Relaxed structures: Pm-3m RuAl(110) on P3121 AlAsO4(01-12)

6 cells of RuAl(110) on 1 of AlAsO4(01-12), with [1-11] along [2-1-10]; the film is strained by −3.2% and −3.9% in the plane and +2.6% along its normal. The learned potential PET-MAD placed the film on the substrate, for up to three pairs of terminations. DFT then relaxed up to 6 Å on each side of the interface, with the rest of the substrate held and the rest of the film rigid, and the same atoms of each slab alone.

The interface (54 Al, 18 As, 72 O and 36 Ru atoms), relaxed in r2SCAN+rVV10:
180
Lattice="4.9585 0 0 0 14.1191 0 0 0 46.08" pbc="T T F"
O 3.459 9.316 7.024
O 2.095 3.025 7.489
O 4.76 0.698 7.929
O 4.281 5.431 7.918
O 1.508 7.55 7.941
As 3.171 4.163 8.324
As 2.613 8.801 8.297
Al 0.727 2.214 8.407
O 2.534 13.107 8.473
Al 0.78 6.212 8.781
O 0.008 12.183 8.786
As 4.095 13.603 8.881
O 4.285 3.105 9.026
O 1.782 10.094 9.115
O 1.953 4.907 9.188
Al 1.63 11.778 9.207
O 3.569 8.296 9.647
O 1.459 1.613 9.876
O 0.967 6.855 10.431
O 3.972 13.967 10.537
O 1.796 12.07 11.176
O 4.242 5.036 11.345
Al 3.614 8.933 11.259
As 1.125 1.987 11.475
O 4.547 10.475 11.583
As 0.222 6.349 11.821
Al 2.819 13.523 11.773
O 4.486 2.2 11.914
O 1.927 3.401 11.852
O 2.071 9.417 11.973
Al 3.6 3.691 12.21
As 1.114 10.758 12.201
O 1.722 0.654 12.292
O 4.238 7.649 12.277
O 1.236 5.972 13.114
O 3.72 13.052 13.188
O 1.241 11.162 13.833
O 3.716 4.123 13.907
O 1.759 2.447 14.744
O 4.201 9.442 14.729
Al 1.12 6.404 14.811
As 3.593 13.457 14.82
O 4.437 0.767 15.115
O 2.001 7.886 15.137
As 2.731 3.742 15.215
Al 0.239 10.801 15.215
O 4.437 6.716 15.314
O 2.001 13.716 15.292
Al 1.12 1.079 15.619
As 3.593 8.146 15.61
O 1.759 5.036 15.685
O 4.201 12.161 15.701
O 3.716 3.36 16.523
O 1.241 10.44 16.596
O 3.72 8.55 17.241
O 1.236 1.511 17.315
O 1.722 6.83 18.137
Al 3.6 3.792 18.219
As 1.114 10.845 18.228
O 4.238 13.954 18.152
O 4.48 5.274 18.546
O 1.958 12.274 18.524
As 0.252 1.13 18.623
Al 2.718 8.189 18.623
O 1.958 4.104 18.723
O 4.48 11.104 18.7
As 1.114 5.533 19.018
Al 3.6 12.586 19.027
O 4.238 2.424 19.094
O 1.722 9.549 19.109
O 1.236 0.748 19.931
O 3.72 7.828 20.005
O 1.241 5.938 20.65
O 3.716 13.018 20.723
O 1.713 11.379 21.456
Al 1.098 1.188 21.622
As 3.617 8.241 21.628
O 4.194 4.232 21.739
O 4.458 9.664 21.906
O 1.977 2.672 21.99
As 2.692 12.638 21.982
O 4.412 1.504 22.108
Al 0.281 5.598 22.093
O 2.031 8.511 22.092
Al 1.146 10.002 22.366
As 3.558 2.887 22.505
O 4.231 6.966 22.515
O 1.775 13.951 22.482
O 3.671 12.187 23.253
O 1.216 5.289 23.56
O 1.35 10.537 24.032
O 3.594 3.123 24.16
Al 3.645 12.85 24.866
O 4.667 0.153 24.953
O 4.453 8.849 24.978
As 1.371 5.816 25.144
O 2.359 7.155 25.233
As 0.407 10.203 25.367
O 2.059 13.171 25.441
Al 2.896 2.984 25.74
O 4.371 11.501 25.793
O 4.861 6.195 25.898
O 1.972 4.5 26.047
O 1.646 1.758 26.104
Al 3.804 7.68 26.147
As 0.895 0.046 26.196
O 1.418 9.938 26.732
O 4.25 3.091 26.891
Al 0.711 2.214 27.831
Al 4.146 4.363 28.339
Ru 0.004 6.677 28.262
Al 0.713 9.059 28.326
Ru 3.25 9.208 28.264
Ru 1.697 4.459 28.423
Al 4.275 11.572 28.393
Ru 0.131 13.927 28.378
Al 2.492 6.835 28.5
Ru 1.801 11.419 28.453
Ru 3.205 2.016 28.575
Al 2.6 13.746 28.556
Ru 0.033 3.188 30.439
Ru 1.658 0.924 30.533
Al 0.825 5.589 30.537
Ru 3.321 5.58 30.535
Al 4.119 7.943 30.459
Ru 1.63 7.951 30.527
Ru 0.02 10.287 30.496
Al 4.135 0.856 30.63
Al 2.499 3.261 30.614
Al 2.506 10.29 30.57
Al 0.903 12.641 30.565
Ru 3.378 12.633 30.599
Al 0.845 2.065 32.706
Ru 3.329 2.052 32.714
Ru 1.659 4.418 32.698
Al 4.151 4.396 32.668
Ru 0 6.76 32.677
Al 2.482 6.761 32.682
Al 0.834 9.115 32.689
Ru 3.318 9.096 32.68
Al 4.164 11.442 32.709
Ru 1.677 11.46 32.712
Ru 0.027 13.811 32.724
Al 2.499 13.822 32.697
Ru 1.671 0.876 34.869
Al 4.149 0.876 34.855
Ru 0.018 3.229 34.869
Al 2.497 3.229 34.855
Al 0.844 5.583 34.855
Ru 3.324 5.582 34.869
Ru 1.671 7.936 34.869
Al 4.149 7.936 34.855
Ru 0.018 10.289 34.869
Al 2.497 10.289 34.855
Al 0.844 12.642 34.855
Ru 3.324 12.642 34.869
Al 0.845 2.053 37.016
Ru 3.324 2.053 36.998
Ru 1.671 4.406 36.998
Al 4.151 4.406 37.016
Ru 0.018 6.759 36.998
Al 2.498 6.759 37.016
Al 0.845 9.113 37.016
Ru 3.324 9.112 36.998
Ru 1.671 11.466 36.998
Al 4.151 11.466 37.016
Ru 0.018 13.819 36.998
Al 2.498 13.819 37.016
Al 4.152 0.875 39.132
Al 2.499 3.228 39.132
Al 0.846 5.581 39.132
Al 4.152 7.934 39.132
Al 2.499 10.287 39.132
Al 0.846 12.641 39.132
Ru 1.675 0.874 39.158
Ru 0.022 3.228 39.158
Ru 3.327 5.581 39.158
Ru 1.675 7.934 39.158
Ru 0.022 10.287 39.158
Ru 3.327 12.64 39.158

The strained slab of Pm-3m RuAl(110) alone (36 Al and 36 Ru atoms), relaxed in r2SCAN+rVV10:
72
Lattice="4.9585 0 0 0 14.1191 0 0 0 24" pbc="T T F"
Al 0.81 2.068 6.614
Ru 3.289 2.068 6.614
Ru 1.636 4.421 6.615
Al 4.115 4.421 6.614
Al 2.463 6.774 6.614
Ru 4.942 6.774 6.614
Al 0.809 9.127 6.614
Ru 3.288 9.127 6.615
Ru 1.636 11.48 6.615
Al 4.115 11.48 6.614
Al 2.463 13.834 6.614
Ru 4.942 13.834 6.615
Ru 1.636 0.891 8.762
Al 4.115 0.891 8.77
Al 2.463 3.244 8.77
Ru 4.942 3.244 8.762
Al 0.809 5.598 8.77
Ru 3.289 5.598 8.762
Ru 1.636 7.951 8.762
Al 4.115 7.951 8.77
Al 2.462 10.304 8.77
Ru 4.942 10.304 8.762
Al 0.81 12.657 8.77
Ru 3.289 12.657 8.762
Al 0.81 2.068 10.914
Ru 3.289 2.068 10.911
Ru 1.636 4.421 10.91
Al 4.115 4.421 10.914
Al 2.463 6.774 10.914
Ru 4.942 6.774 10.91
Al 0.81 9.127 10.914
Ru 3.289 9.128 10.911
Ru 1.636 11.481 10.911
Al 4.115 11.481 10.914
Al 2.463 13.834 10.914
Ru 4.942 13.834 10.911
Ru 1.636 0.891 13.083
Al 4.114 0.892 13.069
Al 2.462 3.245 13.069
Ru 4.942 3.245 13.083
Al 0.809 5.598 13.069
Ru 3.289 5.598 13.083
Ru 1.636 7.951 13.083
Al 4.114 7.951 13.069
Al 2.462 10.304 13.069
Ru 4.942 10.304 13.083
Al 0.809 12.658 13.069
Ru 3.289 12.657 13.083
Al 0.81 2.068 15.23
Ru 3.289 2.068 15.212
Ru 1.636 4.421 15.212
Al 4.115 4.422 15.23
Al 2.462 6.775 15.23
Ru 4.942 6.775 15.212
Al 0.81 9.128 15.23
Ru 3.289 9.128 15.212
Ru 1.636 11.481 15.212
Al 4.115 11.481 15.23
Al 2.462 13.834 15.23
Ru 4.942 13.834 15.212
Al 4.117 0.89 17.346
Al 2.464 3.243 17.346
Al 0.811 5.596 17.346
Al 4.117 7.95 17.346
Al 2.464 10.303 17.346
Al 0.811 12.656 17.346
Ru 1.639 0.89 17.371
Ru 4.945 3.243 17.371
Ru 3.292 5.596 17.371
Ru 1.639 7.949 17.371
Ru 4.945 10.302 17.371
Ru 3.292 12.656 17.371
